Relaxed surfaces of PRhIr (P42/mmc)

Miller indices refer to the conventional cell with roughly a = 3.9 Å, c = 5.5 Å. A slab's termination, or an adsorbate's site, needn't be the most stable one. Unless it was free, the lattice is the bulk crystal's, which may come from another functional.

A (001) slab (8 Ir, 8 P and 8 Rh atoms), relaxed in RPBE:
24
Lattice="5.5885 0 0 0 5.5885 0 0 0 25.5315" pbc="T T F"
P 4.191 4.191 7.517
Rh 0.063 0.063 8.579
Rh 2.731 2.731 8.579
Ir 5.585 2.798 8.663
Ir 2.798 5.585 8.663
P 4.191 1.397 9.958
P 1.397 4.191 9.958
Rh 2.798 2.798 11.371
Ir 5.587 2.796 11.394
Ir 2.796 5.587 11.394
Rh 5.584 5.584 11.371
P 1.397 1.397 12.766
P 4.191 4.191 12.766
Ir 2.793 0.002 14.137
Ir 0.002 2.793 14.137
Rh 0.004 0.004 14.16
Rh 2.79 2.79 14.16
P 4.191 1.397 15.573
P 1.397 4.191 15.573
Ir 2.791 0.004 16.869
Ir 0.004 2.791 16.869
Rh 2.857 2.857 16.952
Rh 5.525 5.525 16.952
P 1.397 1.397 18.014

A (001) slab with H added as an adsorbate (1 H, 8 Ir, 8 P and 8 Rh atoms), relaxed in RPBE with the first 17 atoms held:
25
Lattice="5.5885 0 0 0 5.5885 0 0 0 25.5315" pbc="T T F"
P 4.191 4.191 6.267
Rh 0.063 0.063 7.329
Rh 2.731 2.731 7.329
Ir 5.585 2.798 7.413
Ir 2.798 5.585 7.413
P 4.191 1.397 8.708
P 1.397 4.191 8.708
Rh 2.798 2.798 10.121
Ir 5.587 2.796 10.144
Ir 2.796 5.587 10.144
Rh 5.584 5.584 10.121
P 1.397 1.397 11.516
P 4.191 4.191 11.516
Rh 0.004 0.004 12.91
Ir 2.793 0.002 12.887
Ir 0.002 2.793 12.887
Rh 2.79 2.79 12.91
P 4.194 1.395 14.323
P 1.399 4.187 14.323
Ir 5.583 2.798 15.648
Rh 2.83 2.821 15.701
Ir 2.798 5.583 15.659
Rh 5.56 5.551 15.701
H 4.061 4.318 16.156
P 1.391 1.401 16.8

A (001) slab with H added as an adsorbate (1 H, 8 Ir, 8 P and 8 Rh atoms), relaxed in RPBE with the first 17 atoms held:
25
Lattice="5.5885 0 0 0 5.5885 0 0 0 25.5315" pbc="T T F"
P 4.191 4.191 6.267
Rh 0.063 0.063 7.329
Rh 2.731 2.731 7.329
Ir 5.585 2.798 7.413
Ir 2.798 5.585 7.413
P 4.191 1.397 8.708
P 1.397 4.191 8.708
Rh 2.798 2.798 10.121
Ir 5.587 2.796 10.144
Ir 2.796 5.587 10.144
Rh 5.584 5.584 10.121
P 1.397 1.397 11.516
P 4.191 4.191 11.516
Rh 0.004 0.004 12.91
Ir 2.793 0.002 12.887
Ir 0.002 2.793 12.887
Rh 2.79 2.79 12.91
P 4.191 1.397 14.318
P 1.397 4.191 14.318
Ir 5.555 2.828 15.643
Ir 2.828 5.555 15.643
Rh 2.863 2.863 15.71
Rh 5.52 5.52 15.71
P 1.397 1.397 16.705
H 1.397 1.397 18.138

A (001) slab with S added as an adsorbate (8 Ir, 8 P, 8 Rh and 1 S atoms), relaxed in RPBE with the first 17 atoms held:
25
Lattice="5.5885 0 0 0 5.5885 0 0 0 25.5315" pbc="T T F"
P 4.191 4.191 6.267
Rh 0.063 0.063 7.329
Rh 2.731 2.731 7.329
Ir 5.585 2.798 7.413
Ir 2.798 5.585 7.413
P 4.191 1.397 8.708
P 1.397 4.191 8.708
Rh 2.798 2.798 10.121
Ir 5.587 2.796 10.144
Ir 2.796 5.587 10.144
Rh 5.584 5.584 10.121
P 1.397 1.397 11.516
P 4.191 4.191 11.516
Rh 0.004 0.004 12.91
Ir 2.793 0.002 12.887
Ir 0.002 2.793 12.887
Rh 2.79 2.79 12.91
P 4.191 1.397 14.283
P 1.397 4.191 14.283
Rh 2.8 2.8 15.726
Ir 5.579 2.803 15.723
Ir 2.803 5.579 15.723
Rh 5.583 5.583 15.726
P 1.397 1.397 16.916
S 4.191 4.191 17.04

A (100) slab (8 Ir, 8 P and 8 Rh atoms), relaxed in r2SCAN with the first 12 atoms held:
24
Lattice="3.9063 0 0 0 5.532 0 0 0 28.0121" pbc="T T F"
P 1.953 0 11.076
Rh 0 1.383 11.076
Rh 0 4.149 11.076
Ir 1.953 1.383 13.029
P 0 2.766 13.029
Ir 1.953 4.149 13.029
P 1.953 0 14.983
Rh 0 1.383 14.983
Rh 0 4.149 14.983
Ir 1.953 1.383 16.936
P 0 2.766 16.936
Ir 1.953 4.149 16.936
P 1.953 0 7.237
Rh 0 1.377 7.22
Rh 0 4.155 7.22
Ir 1.953 1.387 9.138
P 0 2.766 9.104
Ir 1.953 4.145 9.138
P 1.953 0 18.88
Rh 0 1.39 18.876
Rh 0 4.142 18.876
Ir 1.953 1.378 20.771
P 0 2.766 20.826
Ir 1.953 4.154 20.771

A (001) slab (12 Ir, 12 P and 12 Rh atoms), relaxed in r2SCAN:
36
Lattice="5.5244 0 0 0 5.5244 0 0 0 30.936" pbc="T T F"
P 4.143 4.143 7.501
Rh 0.066 0.066 8.543
Rh 2.696 2.696 8.543
Ir 5.513 2.774 8.646
Ir 2.774 5.513 8.646
P 4.143 1.381 9.926
P 1.381 4.143 9.926
Rh 2.766 2.766 11.312
Rh 5.52 5.52 11.312
Ir 5.523 2.764 11.353
Ir 2.764 5.523 11.353
P 1.381 1.381 12.705
P 4.143 4.143 12.707
Rh 0 0 14.085
Ir 2.761 0.001 14.093
Ir 0.001 2.761 14.093
Rh 2.762 2.762 14.085
P 4.143 1.381 15.468
P 1.381 4.143 15.468
Ir 5.523 2.763 16.843
Ir 2.763 5.523 16.843
Rh 0 0 16.851
Rh 2.763 2.763 16.851
P 1.381 1.381 18.229
P 4.143 4.143 18.231
Rh 0.004 0.004 19.624
Ir 2.761 0.001 19.583
Ir 0.001 2.761 19.583
Rh 2.758 2.758 19.624
P 4.143 1.381 21.01
P 1.381 4.143 21.01
Ir 2.751 0.011 22.29
Ir 0.011 2.751 22.29
Rh 2.829 2.829 22.393
Rh 5.458 5.458 22.393
P 1.381 1.381 23.434

A (110) slab (10 Ir, 10 P and 10 Rh atoms), relaxed in r2SCAN:
30
Lattice="5.5244 0 0 0 5.532 0 0 0 28.1509" pbc="T T F"
P 4.185 2.766 7.526
Ir 0.033 1.347 8.623
Rh 2.737 1.358 8.58
Ir 0.033 4.185 8.623
Rh 2.737 4.174 8.58
P 4.127 0 9.921
P 1.399 2.766 9.916
Ir 2.76 1.384 11.326
Rh 5.516 1.388 11.339
Ir 2.76 4.148 11.326
Rh 5.516 4.144 11.339
P 1.368 0 12.694
P 4.137 2.766 12.697
Rh 2.752 1.383 14.075
Ir 5.516 1.383 14.075
Rh 2.752 4.149 14.075
Ir 5.516 4.149 14.075
P 4.137 0 15.454
P 1.368 2.766 15.457
Ir 2.76 1.382 16.825
Rh 5.516 1.378 16.812
Ir 2.76 4.15 16.825
Rh 5.516 4.154 16.812
P 1.399 0 18.235
P 4.127 2.766 18.23
Ir 0.033 1.419 19.528
Ir 0.033 4.113 19.528
Rh 2.737 1.408 19.571
Rh 2.737 4.124 19.571
P 4.185 0 20.625

A (101) slab (10 Ir, 10 P and 10 Rh atoms), relaxed in r2SCAN:
30
Lattice="3.9063 0 0 0 6.7722 0 0 0 28.6993" pbc="T T F"
Rh 0 3.43 7.224
Ir 1.953 6.761 7.29
P 0 1.151 7.946
P 1.953 4.522 7.998
Ir 1.953 2.273 8.758
Rh 0 5.656 8.803
Rh 0 1.15 10.344
Ir 1.953 4.519 10.361
P 1.953 2.269 11.159
P 0 5.656 11.168
Ir 1.953 0.014 11.939
Rh 0 3.398 11.95
Ir 1.953 2.266 13.547
Rh 0 5.658 13.545
P 1.953 0.012 14.35
P 0 3.399 14.35
Rh 0 1.139 15.154
Ir 1.953 4.531 15.152
Rh 0 3.399 16.749
Ir 1.953 0.01 16.76
P 0 1.141 17.531
P 1.953 4.528 17.54
Ir 1.953 2.278 18.339
Rh 0 5.647 18.355
Rh 0 1.141 19.896
Ir 1.953 4.524 19.942
P 1.953 2.275 20.701
P 0 5.646 20.753
Ir 1.953 0.036 21.409
Rh 0 3.367 21.476

A (112) slab (12 Ir, 12 P and 12 Rh atoms), relaxed in r2SCAN:
36
Lattice="5.5244 0 0 0 7.818 0 0 0 24.1125" pbc="T T F"
Rh 2.833 1.006 7.196
P 1.368 2.942 7.214
Rh 5.454 4.915 7.196
P 1.394 6.851 7.214
Ir 0.071 0.974 7.265
Ir 2.691 4.883 7.265
P 4.143 0.991 9.116
Ir 5.521 2.956 9.13
P 4.144 4.9 9.116
Ir 2.766 6.865 9.13
Rh 2.756 2.933 9.155
Rh 0.006 6.842 9.155
Ir 2.764 0.983 11.086
Rh 5.522 0.998 11.071
P 1.381 2.944 11.085
Rh 2.765 4.907 11.071
Ir 5.522 4.892 11.086
P 1.382 6.853 11.085
P 4.144 0.992 13.027
Rh 0.003 2.938 13.041
Ir 2.76 2.953 13.027
P 4.143 4.901 13.027
Rh 2.76 6.847 13.041
Ir 0.002 6.862 13.027
Ir 0.003 0.98 14.982
Rh 2.768 1.003 14.958
P 1.382 2.945 14.997
Ir 2.759 4.889 14.982
Rh 5.518 4.912 14.958
P 1.381 6.854 14.997
Ir 5.454 2.962 16.848
Ir 2.833 6.871 16.848
P 4.157 0.994 16.898
Rh 2.692 2.93 16.916
P 4.13 4.903 16.898
Rh 0.071 6.839 16.916

A (111) slab (20 Ir, 20 P and 20 Rh atoms), relaxed in r2SCAN:
60
Lattice="5.5244 0 0 0 12.3665 0 0 0 26.6963" pbc="T T F"
Rh 2.653 12.211 7.324
Ir 5.453 12.317 7.42
P 1.345 4.106 7.948
P 4.126 10.494 7.888
Rh 2.788 2.402 8.376
Ir 5.492 2.392 8.426
Rh 0.061 8.712 8.448
Ir 2.794 8.703 8.506
P 4.175 6.922 9.045
P 1.406 0.599 9.071
Rh 2.766 5.013 9.513
Ir 5.483 5.008 9.521
Ir 2.779 11.116 9.748
Rh 0.016 11.102 9.759
P 4.118 3.133 10.181
P 1.387 9.263 10.322
Rh 0.01 1.24 10.901
Ir 2.775 1.245 10.887
Ir 0.012 7.405 10.885
Rh 2.773 7.402 10.899
P 1.388 5.566 11.433
P 4.161 11.739 11.548
Ir 2.768 3.743 12.04
Rh 5.523 3.747 12.029
Ir 0.004 9.856 12.181
Rh 2.773 9.864 12.173
P 1.389 1.891 12.696
P 4.148 8.017 12.781
Ir 0.02 0.01 13.348
Rh 2.77 0.01 13.348
Rh 0.014 6.193 13.348
Ir 2.753 6.193 13.348
P 4.148 4.37 13.915
P 1.389 10.496 14
Ir 0.004 2.531 14.515
Rh 2.773 2.523 14.523
Ir 2.768 8.644 14.657
Rh 5.523 8.64 14.667
P 4.161 0.648 15.148
P 1.388 6.821 15.263
Ir 0.012 4.982 15.811
Rh 2.773 4.985 15.797
Rh 0.01 11.147 15.795
Ir 2.775 11.142 15.81
P 1.387 3.124 16.374
P 4.118 9.254 16.516
Rh 0.016 1.285 16.937
Ir 2.779 1.271 16.948
Rh 2.766 7.374 17.184
Ir 5.483 7.379 17.175
P 1.406 11.788 17.626
P 4.175 5.465 17.651
Rh 0.061 3.675 18.248
Ir 2.794 3.683 18.19
Rh 2.788 9.985 18.32
Ir 5.492 9.995 18.27
P 1.345 8.281 18.748
P 4.126 1.893 18.808
Ir 5.453 0.07 19.277
Rh 2.653 0.176 19.372

A (201) slab (12 Ir, 12 P and 12 Rh atoms), relaxed in r2SCAN with the first 14 atoms held:
36
Lattice="3.9063 0 0 0 11.7333 0 0 0 25.3904" pbc="T T F"
Rh 0 2.612 10.853
Ir 1.953 8.478 10.853
P 1.953 3.916 11.314
Rh 0 5.22 11.774
Ir 1.953 11.087 11.774
P 0 0.657 12.235
Ir 1.953 1.962 12.695
Rh 0 7.828 12.695
P 1.953 9.132 13.156
Ir 1.953 4.57 13.616
Rh 0 10.436 13.616
P 0 5.874 14.077
Rh 0 1.311 14.537
Ir 1.953 7.178 14.537
Rh 0 3.871 7.24
P 1.953 5.162 7.713
Rh 0 6.488 8.13
Ir 1.953 0.684 8.195
P 0 1.948 8.545
Ir 1.953 3.252 9.043
Rh 0 9.161 9.032
P 1.953 10.448 9.49
Rh 0 0.009 9.952
Ir 1.953 5.875 9.953
P 0 7.194 10.361
P 1.953 2.608 14.985
Rh 0 3.918 15.435
Ir 1.953 9.79 15.481
P 0 11.069 15.959
Ir 1.953 0.683 16.338
Rh 0 6.519 16.33
P 1.953 7.821 16.818
Ir 1.953 3.254 17.218
Rh 0 9.07 17.271
P 0 4.579 17.711
Ir 1.953 5.858 18.073

A (113) slab (28 Ir, 28 P and 28 Rh atoms), relaxed in r2SCAN:
84
Lattice="5.5244 0 0 0 19.9268 0 0 0 25.0755" pbc="T T F"
P 1.454 2.094 7.688
P 4.128 12.082 7.729
Ir 1.096 19.763 7.914
Rh 0.029 3.898 7.964
Ir 2.837 3.851 8.049
Rh 2.641 13.864 7.983
Ir 5.441 13.911 8.001
Rh 4.58 9.817 8.071
P 1.473 5.702 8.377
P 4.041 15.734 8.359
Rh 0.081 17.438 8.63
Ir 0.08 7.48 8.748
Rh 2.839 7.704 8.719
Ir 2.841 17.816 8.704
P 4.446 19.517 8.704
P 1.298 9.504 8.928
Rh 2.949 1.356 9.372
Ir 2.68 11.407 9.395
Ir 0.129 1.637 9.581
Rh 5.495 11.666 9.635
P 4.173 3.43 9.9
P 1.341 13.498 9.856
Rh 2.684 15.429 10.226
Rh 0.01 5.315 10.31
Ir 2.762 5.37 10.291
Ir 5.432 15.338 10.296
P 4.139 7.258 10.608
P 1.312 17.268 10.602
Rh 5.407 19.148 10.844
Ir 5.493 9.224 10.868
Rh 2.734 9.224 10.998
Ir 2.671 19.174 11.035
P 1.392 1.147 11.435
P 4.078 11.148 11.388
Ir 2.72 13.068 11.703
Rh 2.744 3.029 11.755
Ir 5.504 3.095 11.875
Rh 5.48 13.13 11.885
P 1.362 4.984 12.223
P 4.077 14.985 12.21
Ir 2.756 6.911 12.538
Rh 5.51 6.911 12.538
Rh 2.691 16.874 12.538
Ir 5.467 16.874 12.538
P 1.362 8.837 12.853
P 4.077 18.764 12.865
Rh 5.48 0.692 13.19
Ir 5.504 10.727 13.201
Rh 2.744 10.793 13.32
Ir 2.72 0.754 13.373
P 1.392 12.675 13.64
P 4.078 2.674 13.687
Ir 2.671 14.575 14.04
Rh 2.734 4.598 14.077
Ir 5.493 4.598 14.208
Rh 5.407 14.601 14.231
P 4.139 6.564 14.468
P 1.312 16.481 14.474
Rh 0.01 8.506 14.765
Ir 2.762 8.452 14.785
Rh 2.684 18.319 14.85
Ir 5.432 18.411 14.779
P 1.341 0.324 15.22
P 4.173 10.392 15.176
Rh 5.495 2.156 15.441
Ir 0.129 12.185 15.494
Ir 2.68 2.415 15.68
Rh 2.949 12.466 15.704
P 1.298 4.318 16.148
Ir 0.08 6.342 16.328
Rh 2.839 6.118 16.357
P 4.446 14.231 16.372
Ir 2.841 15.933 16.371
Rh 0.081 16.311 16.446
P 1.473 8.12 16.698
P 4.041 18.015 16.716
Rh 4.58 4.005 17.005
Ir 2.837 9.97 17.026
Rh 0.029 9.923 17.111
Ir 5.441 19.837 17.075
Rh 2.641 19.885 17.092
Ir 1.096 13.986 17.162
P 4.128 1.74 17.346
P 1.454 11.728 17.387

A (210) slab (12 Ir, 12 P and 12 Rh atoms), relaxed in r2SCAN with the first 12 atoms held:
36
Lattice="5.532 0 0 0 8.7348 0 0 0 23.9483" pbc="T T F"
P 2.766 2.62 10.664
Rh 1.383 6.988 10.664
Rh 4.149 6.988 10.664
Ir 1.383 0.873 11.537
Ir 4.149 0.873 11.537
P 0 5.241 11.537
Rh 1.383 3.494 12.411
Rh 4.149 3.494 12.411
P 2.766 7.861 12.411
P 0 1.747 13.284
Ir 1.383 6.114 13.284
Ir 4.149 6.114 13.284
Rh 1.401 5.229 7.308
Rh 4.131 5.229 7.308
P 2.766 0.668 7.371
P 0 3.581 8.11
Ir 1.337 7.808 8.084
Ir 4.195 7.808 8.084
Rh 1.37 1.779 8.841
Rh 4.162 1.779 8.841
P 2.766 6.109 8.929
P 0 0.049 9.771
Ir 1.391 4.352 9.829
Ir 4.141 4.352 9.829
Rh 1.383 0.028 14.11
Rh 4.149 0.028 14.11
P 2.766 4.354 14.194
P 0 6.974 14.988
Ir 1.408 2.589 15.082
Ir 4.124 2.589 15.082
P 2.766 0.816 15.892
Rh 1.418 5.293 15.903
Rh 4.114 5.293 15.903
P 0 3.639 16.535
Ir 1.34 7.892 16.606
Ir 4.192 7.892 16.606
